Relaxed surfaces of Sc2Zn16Ge (R3m)

Miller indices refer to the conventional cell with roughly a = 9.0 Å, c = 12.9 Å. A slab's termination, or an adsorbate's site, needn't be the most stable one. Unless it was free, the lattice is the bulk crystal's, which may come from another functional.

A (10-11) slab (2 Ge, 4 Sc and 32 Zn atoms), relaxed in RPBE with the first 19 atoms held:
38
Lattice="6.8195 0 0 -0.7576 6.7772 0 0 0 27.8438" pbc="T T F"
Zn 2.675 0.298 6.809
Zn 6.063 4.086 6.809
Zn 4.471 2.1 6.929
Zn 0.313 1.759 7.229
Zn 4.348 6.271 7.229
Sc 2.331 4.015 7.445
Zn 0.01 6.09 8.266
Zn 2.089 1.544 9.192
Zn 4.759 4.53 9.192
Zn 0.418 3.728 9.593
Zn 2.403 5.947 9.593
Sc 5.348 1.316 9.775
Zn 2.979 3.435 10.64
Ge -0.383 6.442 11.058
Zn 3.16 1.036 11.751
Zn 0.886 2.331 11.785
Zn 5.383 3.521 11.751
Zn 3.844 5.637 11.785
Zn 1.277 4.957 12.401
Zn 5.547 1.138 13.076
Sc 3.2 3.238 13.783
Zn 1.249 0.851 14.079
Zn -0.052 3.213 14.055
Zn 5.355 5.441 14.079
Zn 2.863 6.472 14.055
Zn 0.824 5.362 15.411
Zn 3.357 1.223 16.098
Zn 5.22 3.305 16.098
Zn 1.376 2.884 16.188
Zn 3.349 5.089 16.188
Sc 6.229 0.529 16.593
Ge 0.512 5.641 18.045
Zn -0.145 2.99 18.441
Zn 3.074 6.59 18.441
Zn 1.782 1.412 18.474
Zn 4.856 4.85 18.474
Zn 4.272 2.278 18.684
Zn 2.343 4.004 18.892

A (10-11) slab with Cl added as an adsorbate (1 Cl, 2 Ge, 4 Sc and 32 Zn atoms), relaxed in RPBE with the first 19 atoms held:
39
Lattice="6.8195 0 0 -0.7576 6.7772 0 0 0 27.8438" pbc="T T F"
Zn 2.3 4.042 6.442
Zn 4.235 2.312 6.618
Zn 1.741 1.4 6.853
Zn -0.171 2.995 6.869
Zn 4.864 4.891 6.853
Zn 3.066 6.615 6.869
Ge 0.527 5.628 7.525
Sc 6.221 0.536 8.923
Zn 1.342 2.935 9.109
Zn 3.295 5.117 9.109
Zn 3.283 1.2 9.173
Zn 5.234 3.381 9.173
Zn 0.886 5.307 10.268
Zn -0.124 3.088 11.253
Zn 2.979 6.557 11.253
Zn 1.234 0.821 11.45
Sc 3.236 3.205 11.358
Zn 5.383 5.46 11.45
Zn 5.524 1.159 12.401
Zn 1.291 4.966 12.981
Zn 3.077 0.988 13.582
Zn 0.855 2.328 13.595
Zn 5.425 3.635 13.593
Zn 3.889 5.704 13.643
Ge -0.344 6.427 14.35
Zn 2.982 3.473 14.649
Sc 5.328 1.398 15.495
Zn 0.473 3.746 15.824
Zn 2.536 5.939 15.921
Zn 2.067 1.535 16.065
Zn 4.742 4.318 16.321
Zn 0.159 6.111 17.084
Zn 4.505 6.46 17.865
Zn 0.269 1.839 18.009
Sc 2.346 4.012 18.161
Zn 4.59 2.233 18.309
Zn 6.154 4.195 18.594
Zn 2.555 0.878 18.695
Cl 2.586 5.527 20.099

A (10-11) slab with Cl added as an adsorbate (1 Cl, 2 Ge, 4 Sc and 32 Zn atoms), relaxed in RPBE with the first 19 atoms held:
39
Lattice="6.8195 0 0 -0.7576 6.7772 0 0 0 27.8438" pbc="T T F"
Zn 2.3 4.042 6.442
Zn 4.235 2.312 6.618
Zn 1.741 1.4 6.853
Zn -0.171 2.995 6.869
Zn 4.864 4.891 6.853
Zn 3.066 6.615 6.869
Ge 0.527 5.628 7.525
Sc 6.221 0.536 8.923
Zn 1.342 2.935 9.109
Zn 3.295 5.117 9.109
Zn 3.283 1.2 9.173
Zn 5.234 3.381 9.173
Zn 0.886 5.307 10.268
Zn -0.124 3.088 11.253
Zn 2.979 6.557 11.253
Zn 1.234 0.821 11.45
Sc 3.236 3.205 11.358
Zn 5.383 5.46 11.45
Zn 5.524 1.159 12.401
Zn 1.279 4.956 12.987
Zn 3.048 0.975 13.585
Zn 0.824 2.284 13.648
Zn 5.431 3.639 13.585
Zn 3.884 5.704 13.648
Ge -0.335 6.399 14.386
Zn 2.959 3.453 14.573
Sc 5.313 1.347 15.461
Zn 0.475 3.697 15.886
Zn 2.441 5.895 15.886
Zn 2.288 1.628 16.267
Zn 4.698 4.322 16.267
Zn 0.03 6.073 17.114
Zn 0.268 1.749 18.002
Zn 4.354 6.317 18.002
Zn 4.495 2.079 18.269
Sc 2.299 4.043 18.378
Zn 2.674 0.335 18.606
Zn 6.026 4.083 18.606
Cl 2.288 4.053 20.704

A (10-11) slab with OH added as an adsorbate (2 Ge, 1 H, 1 O, 4 Sc and 32 Zn atoms), relaxed in RPBE with the first 19 atoms held:
40
Lattice="6.8195 0 0 -0.7576 6.7772 0 0 0 27.8438" pbc="T T F"
Zn 2.3 4.042 6.442
Zn 4.235 2.312 6.618
Zn 1.741 1.4 6.853
Zn -0.171 2.995 6.869
Zn 4.864 4.891 6.853
Zn 3.066 6.615 6.869
Ge 0.527 5.628 7.525
Sc 6.221 0.536 8.923
Zn 1.342 2.935 9.109
Zn 3.295 5.117 9.109
Zn 3.283 1.2 9.173
Zn 5.234 3.381 9.173
Zn 0.886 5.307 10.268
Zn -0.124 3.088 11.253
Zn 2.979 6.557 11.253
Zn 1.234 0.821 11.45
Sc 3.236 3.205 11.358
Zn 5.383 5.46 11.45
Zn 5.524 1.159 12.401
Zn 1.305 4.984 12.983
Zn 0.887 2.384 13.536
Zn 3.136 1.035 13.579
Zn 5.376 3.572 13.624
Zn 3.872 5.676 13.632
Ge -0.398 6.375 14.327
Zn 3.004 3.467 14.807
Sc 5.346 1.341 15.606
Zn 1.748 1.465 15.83
Zn 0.488 3.796 15.791
Zn 2.518 5.965 15.888
Zn 4.846 4.425 16.343
Zn 0.14 6.092 17.182
Zn 2.787 0.935 18.098
Zn 0.411 1.807 18.119
Sc 2.503 4.073 18.144
Zn 4.48 6.437 18.086
Zn 4.767 2.297 18.438
Zn -0.442 4.165 18.676
O 3.255 5.298 19.562
H 2.781 5.864 20.192

A (10-11) slab (2 Ge, 4 Sc and 32 Zn atoms), relaxed in RPBE with the first 19 atoms held:
38
Lattice="6.8195 0 0 -0.7576 6.7772 0 0 0 27.8438" pbc="T T F"
Zn 2.3 4.042 6.442
Zn 4.235 2.312 6.618
Zn 1.741 1.4 6.853
Zn -0.171 2.995 6.869
Zn 4.864 4.891 6.853
Zn 3.066 6.615 6.869
Ge 0.527 5.628 7.525
Sc 6.221 0.536 8.923
Zn 1.342 2.935 9.109
Zn 3.295 5.117 9.109
Zn 3.283 1.2 9.173
Zn 5.234 3.381 9.173
Zn 0.886 5.307 10.268
Zn -0.124 3.088 11.253
Zn 2.979 6.557 11.253
Zn 1.234 0.821 11.45
Sc 3.236 3.205 11.358
Zn 5.383 5.46 11.45
Zn 5.524 1.159 12.401
Zn 1.262 4.965 12.974
Zn 3.088 1.019 13.604
Zn 0.842 2.298 13.61
Zn 5.392 3.592 13.602
Zn 3.865 5.684 13.606
Ge -0.368 6.429 14.342
Zn 2.931 3.472 14.685
Sc 5.321 1.336 15.563
Zn 0.404 3.73 15.789
Zn 2.389 5.958 15.786
Zn 2.157 1.588 16.227
Zn 4.72 4.473 16.208
Zn -0.02 6.113 17.078
Sc 2.291 4.046 17.941
Zn 0.28 1.787 18.108
Zn 4.316 6.288 18.103
Zn 4.429 2.12 18.405
Zn 2.644 0.293 18.582
Zn 6.03 4.107 18.571

A (11-20) slab (3 Ge, 6 Sc and 48 Zn atoms), relaxed in r2SCAN with the first 19 atoms held:
57
Lattice="6.6378 0 0 1.4766 9.7848 0 0 0 26.7771" pbc="T T F"
Zn 3.927 0.733 11.875
Zn 1.427 1.612 11.875
Ge 5.54 2.678 11.875
Sc 7.374 4.89 11.875
Zn 4.053 5.089 11.875
Zn 6.761 8.062 11.875
Sc 3.482 8.2 11.875
Zn 6.559 0.11 13.277
Zn 2.826 3.206 13.273
Zn 5.434 6.548 13.5
Zn 3.006 5.671 14.037
Zn 1.252 7.412 13.976
Zn 5.773 9.017 14.027
Zn 2.268 0.779 14.137
Zn 5.035 4.125 14.147
Zn 0.513 2.519 14.199
Zn 4.695 1.656 14.675
Zn 7.297 5.003 14.898
Zn 3.564 8.098 14.902
Zn 3.473 0.246 7.323
Zn 5.721 3.263 7.306
Zn 2.173 6.469 7.331
Zn 4.65 5.652 7.427
Ge 6.334 7.588 7.405
Sc 2.827 3.384 7.73
Sc 8.079 9.722 7.775
Zn 3.659 8.049 8.611
Zn 7.231 5.043 8.678
Zn 4.702 1.664 9.115
Zn 0.528 2.524 9.299
Zn 2.251 0.736 9.536
Zn 5.073 4.129 9.691
Zn 2.959 5.68 9.743
Zn 1.27 7.45 9.733
Zn 5.774 9.003 9.71
Zn 5.437 6.555 10.169
Zn 2.827 3.176 10.543
Zn 6.511 0.17 10.578
Sc 1.498 9.766 16.137
Sc 2.726 3.324 16.158
Zn 4.661 5.617 16.25
Ge 6.296 7.577 16.224
Zn 3.308 0.172 16.349
Zn 6.023 3.196 16.334
Zn 2.159 6.524 16.366
Zn 4.71 1.644 18.046
Zn 0.778 4.897 18.041
Zn 3.451 8.198 18.05
Zn 0.457 2.429 18.457
Zn 5.037 4.098 18.542
Zn 2.345 0.854 18.569
Zn 3.109 5.694 18.601
Zn 1.15 7.375 18.715
Zn 5.813 9.006 18.682
Zn 5.437 6.543 18.762
Zn 0.022 0.055 19.004
Zn 2.759 3.252 19.019

A (11-20) slab (3 Ge, 6 Sc and 48 Zn atoms), relaxed in r2SCAN with the first 22 atoms held:
57
Lattice="6.6378 0 0 1.4766 9.7848 0 0 0 28.1704" pbc="T T F"
Zn 7.297 5.003 11.875
Zn 3.564 8.098 11.871
Zn 4.695 1.656 12.098
Zn 2.268 0.779 12.635
Zn 0.513 2.519 12.574
Zn 5.035 4.125 12.625
Zn 3.006 5.671 12.735
Zn 5.773 9.017 12.745
Zn 1.252 7.412 12.797
Zn 5.434 6.548 13.273
Zn 6.559 0.11 13.496
Zn 2.826 3.206 13.5
Zn 3.927 0.733 14.898
Zn 1.427 1.612 14.898
Ge 5.54 2.678 14.898
Sc 7.374 4.89 14.898
Zn 4.053 5.089 14.898
Zn 6.761 8.062 14.898
Sc 3.482 8.2 14.898
Zn 6.559 0.11 16.3
Zn 2.826 3.206 16.295
Zn 5.434 6.548 16.523
Zn 0.046 0.162 7.797
Zn 5.367 6.553 7.949
Zn 1.124 7.426 8.048
Zn 5.812 9.057 8.089
Zn 2.377 1.062 8.288
Zn 0.486 2.566 8.306
Zn 4.89 4.065 8.31
Zn 3.035 5.659 8.288
Zn 3.431 8.271 8.575
Zn 4.76 1.638 8.853
Zn 7.306 4.996 8.873
Zn 3.285 0.149 10.425
Sc 2.732 3.363 10.413
Zn 2.138 6.605 10.428
Zn 6.028 3.2 10.453
Ge 6.276 7.58 10.507
Zn 4.665 5.633 10.561
Sc 1.481 9.73 10.669
Zn 1.22 7.332 17.01
Zn 5.112 4.101 17.122
Zn 2.984 5.62 17.109
Zn 2.346 0.771 17.171
Zn 5.843 8.974 17.257
Zn 0.566 2.506 17.531
Zn 3.539 8.06 17.7
Zn 4.768 1.62 17.798
Zn 7.225 5.051 18.228
Sc 2.859 3.378 19.11
Sc 1.681 9.664 19.117
Zn 5.781 3.203 19.538
Zn 4.742 5.564 19.478
Zn 2.268 6.434 19.529
Ge 6.513 7.552 19.472
Zn 3.249 0.501 19.602
Zn 4.053 8.018 20.213

A (10-11) slab (2 Ge, 4 Sc and 32 Zn atoms), relaxed in r2SCAN with the first 13 atoms held:
38
Lattice="6.6378 0 0 -0.7383 6.5966 0 0 0 27.623" pbc="T T F"
Zn 5.386 1.119 11.78
Zn 1.234 4.832 12.305
Zn 3.074 1.007 12.927
Zn 0.864 2.276 12.895
Zn 5.24 3.43 12.927
Zn 3.734 5.485 12.895
Ge -0.378 6.275 13.609
Zn 2.894 3.349 14.013
Zn 0.466 3.639 15
Zn 2.335 5.729 15
Sc 5.163 1.319 15.093
Zn 1.846 1.466 15.227
Zn 4.648 4.599 15.227
Zn 3.799 2.539 8.008
Zn 2.498 0.549 8.338
Zn 5.631 4.053 8.338
Zn 1.287 2.78 8.475
Zn 3.28 5.008 8.475
Sc 5.894 0.665 8.767
Zn 0.907 5.125 9.54
Zn -0.157 3.02 10.609
Zn 2.88 6.417 10.609
Zn 1.245 0.782 10.827
Zn 5.261 5.272 10.827
Sc 3.143 3.125 10.937
Zn 0.143 5.809 16.292
Zn 2.958 0.51 17.211
Zn 5.722 3.6 17.211
Zn 0.359 1.424 17.415
Sc 2.443 3.751 17.408
Zn 4.524 6.081 17.415
Zn 4.508 1.905 18.732
Zn 0.488 5.5 18.952
Zn 2.059 1.416 19.466
Zn 0.234 3.03 19.504
Zn 4.721 4.393 19.466
Zn 2.914 6.027 19.504
Ge 6.149 0.437 20.088

A (0001) slab (3 Ge, 6 Sc and 48 Zn atoms), relaxed in r2SCAN with the first 19 atoms held:
57
Lattice="8.8498 0 0 -4.4249 7.6642 0 0 0 26.4483" pbc="T T F"
Zn 3.027 0.129 11.725
Zn 5.823 0.129 11.725
Zn 1.625 2.557 11.725
Zn 7.225 2.557 11.725
Zn 3.023 4.978 11.725
Zn 5.827 4.978 11.725
Sc 0 5.109 11.687
Sc 0 0 11.75
Ge 4.425 2.555 13.05
Zn 0 2.613 13.737
Zn -2.162 6.358 13.737
Zn 2.162 6.358 13.737
Zn 2.152 1.243 13.842
Zn 6.697 1.243 13.842
Zn 4.425 5.179 13.842
Zn -2.101 3.896 13.957
Zn 2.101 3.896 13.957
Zn 0 7.536 13.957
Zn 0 0 14.761
Zn -1.392 2.615 7.309
Zn 1.392 2.615 7.309
Zn -2.856 5.151 7.309
Zn 2.856 5.151 7.309
Zn -1.464 7.562 7.309
Zn 1.464 7.562 7.309
Sc 4.425 2.555 7.734
Sc 0 0 7.825
Ge 0 5.109 8.417
Zn 4.425 0.007 9.537
Zn 2.181 1.259 9.512
Zn 6.669 1.259 9.512
Zn 2.219 3.829 9.537
Zn 6.631 3.829 9.537
Zn 4.425 5.146 9.512
Zn 0 2.462 9.683
Zn -2.293 6.433 9.683
Zn 2.293 6.433 9.683
Zn 4.425 2.555 10.55
Sc 0 5.109 15.643
Sc 4.425 2.555 15.93
Zn -1.366 2.45 15.991
Zn 1.366 2.45 15.991
Zn -2.987 5.256 15.991
Zn 2.987 5.256 15.991
Zn -1.62 7.623 15.991
Zn 1.62 7.623 15.991
Ge 0 0 17.514
Zn -2.178 3.852 18.093
Zn 2.178 3.852 18.093
Zn 0 7.624 18.093
Zn 2.348 1.355 18.173
Zn 6.502 1.355 18.173
Zn 4.425 4.953 18.173
Zn 0 2.592 18.293
Zn -2.18 6.368 18.293
Zn 2.18 6.368 18.293
Zn 0 5.109 18.738

A (10-10) slab (5 Ge, 10 Sc and 80 Zn atoms), relaxed in r2SCAN with the first 25 atoms held:
95
Lattice="8.8498 0 0 0 12.7116 0 0 0 27.5805" pbc="T T F"
Zn 2.162 6.284 12.466
Zn 6.687 6.284 12.466
Zn 2.152 10.627 12.461
Zn 6.697 10.627 12.461
Zn 2.324 2.267 12.559
Zn 6.526 2.267 12.559
Zn 1.402 0.035 13.641
Zn 7.448 0.035 13.641
Zn 0 6.504 13.644
Zn 0 2.152 13.842
Sc 4.425 4.297 13.773
Zn 4.425 7.308 13.773
Zn 1.625 8.509 13.775
Zn 7.225 8.509 13.775
Ge 4.425 9.835 13.773
Zn 0 10.521 13.83
Sc 4.425 12.709 13.773
Zn 1.398 4.272 13.901
Zn 7.452 4.272 13.901
Zn 2.263 2.047 15.021
Zn 6.587 2.047 15.021
Zn 2.272 6.389 15.015
Zn 6.577 6.389 15.015
Zn 2.101 10.742 15.114
Zn 6.749 10.742 15.114
Zn 3.082 10.576 7.639
Zn 5.768 10.576 7.639
Zn 1.499 8.535 8.436
Zn 7.35 8.535 8.436
Zn 1.438 12.627 8.45
Zn 7.412 12.627 8.45
Zn 0 2.082 8.628
Zn 0 10.548 8.567
Ge 4.425 5.627 8.652
Zn 4.425 3.186 8.776
Zn 0 6.483 8.846
Sc 4.425 0.07 8.921
Zn 1.382 4.293 8.888
Zn 7.468 4.293 8.888
Sc 4.425 8.391 8.902
Zn 2.341 2.034 9.54
Zn 6.509 2.034 9.54
Zn 2.233 6.535 9.839
Zn 6.617 6.535 9.839
Zn 2.151 10.512 9.962
Zn 6.699 10.512 9.962
Zn 3.007 4.239 11.012
Zn 5.843 4.239 11.012
Zn 4.425 10.74 11.02
Zn 2.667 0.064 11.214
Zn 6.182 0.064 11.214
Zn 0 11.563 11.159
Ge 0 1.366 11.266
Zn 4.425 2.007 11.261
Zn 4.425 6.341 11.29
Sc 0 8.584 11.27
Sc 0 4.202 11.394
Zn 3.013 8.491 11.405
Zn 5.836 8.491 11.405
Zn 3.043 8.521 16.128
Zn 5.807 8.521 16.128
Zn 4.425 2.253 16.236
Sc 0 0.049 16.263
Zn 0 3.056 16.327
Zn 2.702 4.256 16.312
Zn 6.148 4.256 16.312
Sc 0 8.484 16.309
Ge 0 5.586 16.414
Zn 4.425 10.645 16.442
Zn 4.425 6.254 16.509
Zn 3.038 0.047 16.555
Zn 5.812 0.047 16.555
Zn 1.976 10.468 17.538
Zn 6.874 10.468 17.538
Zn 2.177 6.582 17.614
Zn 6.673 6.582 17.614
Zn 2.205 2.183 17.765
Zn 6.645 2.183 17.765
Sc 4.425 4.108 18.623
Sc 4.425 8.64 18.692
Ge 4.425 1.386 18.91
Zn 0 2.042 18.859
Zn 4.425 11.636 18.911
Zn 1.563 12.659 18.9
Zn 7.287 12.659 18.9
Zn 1.401 4.287 18.964
Zn 7.449 4.287 18.964
Zn 0 6.388 19.102
Zn 0 10.587 19.223
Zn 1.452 8.396 19.298
Zn 7.398 8.396 19.298
Zn 3.101 6.287 19.89
Zn 5.748 6.287 19.89
Zn 2.54 10.469 20.032
Zn 6.31 10.469 20.032

A (02-21) slab (3 Ge, 6 Sc and 48 Zn atoms), relaxed in r2SCAN with the first 23 atoms held:
57
Lattice="8.8498 0 0 -4.4249 8.8511 0 0 0 25.7224" pbc="T T F"
Zn 2.101 1.82 10.934
Zn 6.749 1.82 10.934
Zn 4.425 6.19 11.119
Zn 0 6.997 11.228
Zn -2.8 8.148 11.572
Zn 2.8 8.148 11.572
Ge 4.425 0.565 11.957
Zn 0 1.239 12.1
Zn -2.263 5.64 12.183
Zn 2.263 5.64 12.183
Sc 4.425 3.317 12.787
Zn -1.402 3.315 12.923
Zn 1.402 3.315 12.923
Zn 0 5.4 13.342
Zn 2.152 0.945 13.442
Zn 6.697 0.945 13.442
Zn -1.398 7.447 13.897
Zn 1.398 7.447 13.897
Sc 4.425 7.434 14.028
Zn -2.324 5.14 14.603
Zn 2.324 5.14 14.603
Zn 4.425 0.659 14.788
Zn 0 1.466 14.897
Zn 0 2.622 7.895
Zn 4.425 3.72 7.867
Zn -1.771 4.51 8.122
Zn 1.771 4.51 8.122
Ge 4.425 6.171 8.242
Zn 2.307 2.077 8.275
Zn 6.543 2.077 8.275
Zn 0 6.521 8.593
Zn -1.341 8.726 9.188
Zn 1.341 8.726 9.188
Sc 4.425 8.824 9.255
Zn -2.262 6.492 9.634
Zn 2.262 6.492 9.634
Zn 4.425 2.005 9.722
Zn 3.062 4.095 10.334
Zn 5.788 4.095 10.334
Sc 0 4.197 10.486
Zn 2.748 2.669 15.186
Zn 6.101 2.669 15.186
Zn 2.176 0.089 15.799
Zn 6.674 0.089 15.799
Ge 0 3.818 15.844
Zn 4.425 4.68 15.932
Sc 0 6.569 16.265
Zn -2.939 6.651 16.808
Zn 2.939 6.651 16.808
Zn 4.425 8.705 17.108
Zn 2.218 4.277 17.249
Zn 6.632 4.277 17.249
Sc 4.425 2.111 17.405
Zn 1.468 1.878 17.632
Zn 7.382 1.878 17.632
Zn -1.308 8.498 18.049
Zn 1.308 8.498 18.049

A (21-31) slab (4 Ge, 8 Sc and 64 Zn atoms), relaxed in r2SCAN with the first 30 atoms held:
76
Lattice="6.6378 0 0 2.2149 15.3297 0 0 0 25.7733" pbc="T T F"
Zn 0.513 0.464 10.963
Zn 5.403 8.793 11.047
Zn 6.91 14.83 11.169
Zn 2.904 9.635 11.301
Zn 5.035 2.016 11.377
Zn 5.434 4.523 11.457
Ge 7.016 10.655 11.608
Zn 3.006 3.528 11.718
Zn 1.252 5.213 12.162
Zn 1.397 7.792 12.209
Sc 2.213 12.773 12.247
Zn 0.659 2.64 12.349
Zn 5.53 12.963 12.304
Zn 5.773 6.735 12.675
Zn 4.303 10.757 13.099
Zn 6.022 0.48 13.162
Sc 2.743 0.613 13.202
Zn 3.564 5.603 13.247
Zn 3.744 8.183 13.226
Zn 1.99 9.833 13.787
Zn 4.665 2.832 13.871
Zn 6.172 8.868 13.994
Zn 2.165 3.673 14.125
Zn 6.512 11.384 14.202
Zn 6.91 13.891 14.281
Ge 6.278 4.694 14.433
Zn 4.482 12.897 14.543
Zn 0.659 1.831 15.034
Zn 2.728 14.581 14.986
Sc 1.475 6.812 15.071
Zn 7.101 12.645 7.488
Zn 2.884 2.099 7.821
Zn 2.867 4.651 7.771
Zn 3.37 7.17 7.796
Sc 4.285 12.6 7.911
Zn 1.037 6.193 7.993
Zn 6.037 14.871 8.143
Zn 1.34 0.257 8.284
Zn 5.344 5.462 8.403
Zn 5.712 7.948 8.455
Zn 6.201 10.427 8.494
Ge 5.583 1.277 8.735
Zn 3.835 9.558 8.763
Zn 1.47 8.59 9.132
Zn 1.994 11.213 9.099
Zn 2.056 13.824 9.252
Zn 4.283 3.497 9.408
Sc 0.749 3.358 9.473
Zn 6.559 12.633 9.977
Zn 6.806 6.509 10.325
Zn 2.805 1.352 10.359
Zn 4.443 14.126 10.384
Zn 4.297 11.515 10.497
Sc 3.458 6.625 10.551
Zn 4.739 6.961 15.186
Zn 2.127 12.043 15.162
Zn 4.976 0.818 15.412
Zn 7.519 9.755 15.934
Sc 4.175 10.018 16.028
Zn 5.085 14.889 16.176
Zn 2.958 2.208 16.271
Zn 3.436 4.82 16.38
Zn 6.126 12.27 16.732
Zn 1.108 3.83 16.796
Zn 5.37 2.956 16.985
Zn 5.81 5.443 17.1
Zn 3.717 12.99 17.119
Zn 6.176 7.917 17.199
Ge 7.929 13.932 17.382
Zn 3.789 7.274 17.48
Sc 0.674 0.777 17.561
Zn 1.988 11.305 17.75
Zn 1.506 6.247 17.807
Zn 4.362 0.803 17.946
Zn 1.917 8.765 18.006
Zn 6.284 10.189 18.136

A (12-32) slab (4 Ge, 8 Sc and 64 Zn atoms), relaxed in r2SCAN with the first 30 atoms held:
76
Lattice="9.8956 0 0 0.9905 11.0181 0 0 0 25.1139" pbc="T T F"
Sc 4.671 5.232 10.511
Zn 8.276 8.777 10.591
Zn 0.873 8.334 10.879
Zn 5.821 8.238 10.951
Zn 1.679 5.845 11.338
Zn 3.328 7.834 11.291
Sc 5.936 0.355 11.363
Zn 9.53 4.167 11.421
Zn 2.099 3.44 11.724
Zn 7.047 3.359 11.784
Zn 7.249 6.158 11.759
Zn 2.078 10.191 12.124
Zn 2.798 1.053 12.305
Zn 4.582 2.858 12.392
Zn 9.497 9.765 12.722
Ge 9.413 6.935 12.807
Zn 4.549 9.586 12.854
Sc 9.619 1.678 13.147
Zn 5.023 7.176 13.132
Zn 7.026 8.889 13.089
Zn 3.328 5.223 13.227
Zn 5.821 4.78 13.515
Zn 0.873 4.684 13.587
Zn 8.276 4.28 13.927
Zn 6.627 2.291 13.973
Sc 1.978 7.819 13.999
Zn 4.582 0.613 14.057
Zn 2.301 2.604 14.395
Zn 3.089 10.823 14.42
Zn 8.037 10.904 14.36
Ge 8.361 3.128 7.587
Zn 8.899 5.692 7.552
Zn 3.912 3.089 7.713
Zn 6.002 4.652 7.766
Zn 3.484 5.435 7.821
Zn 9.716 0.736 8.039
Zn 2.246 1.21 8.05
Sc 9.533 8.768 8.148
Zn 4.796 0.761 8.183
Zn 7.277 0.395 8.497
Zn 7.005 7.013 8.648
Zn 6.648 9.458 8.618
Zn 1.93 7.022 8.836
Zn 4.45 7.703 8.81
Sc 1.009 3.898 8.902
Zn 2.277 9.662 8.884
Zn 6.061 2.631 9.395
Zn 7.645 4.661 9.699
Zn 9.452 6.42 9.931
Ge 4.453 10.434 10.029
Zn 8.505 2.149 10.135
Zn 3.602 2.288 10.098
Zn 1.055 1.379 10.439
Zn 9.955 10.741 10.448
Zn 6.993 6.674 14.819
Zn 8.853 8.428 14.862
Zn 10.534 10.355 15.13
Zn 4.434 6.198 15.292
Ge 4.514 3.202 15.522
Sc 5.629 9.189 15.758
Zn 9.873 3.571 15.865
Zn 9.311 5.989 15.856
Zn 8.248 1.61 16.033
Zn 1.892 5.535 16.075
Zn 0.866 1.27 16.222
Sc 6.863 4.239 16.41
Zn 5.835 1.012 16.465
Zn 3.358 0.724 16.643
Zn 10.597 8.116 16.723
Zn 2.68 9.797 16.672
Zn 8.472 10.099 16.879
Zn 3.289 7.525 17.044
Zn 2.288 3.171 17.075
Zn 7.927 7.675 17.205
Zn 4.074 4.898 17.525
Zn 5.714 6.738 17.482
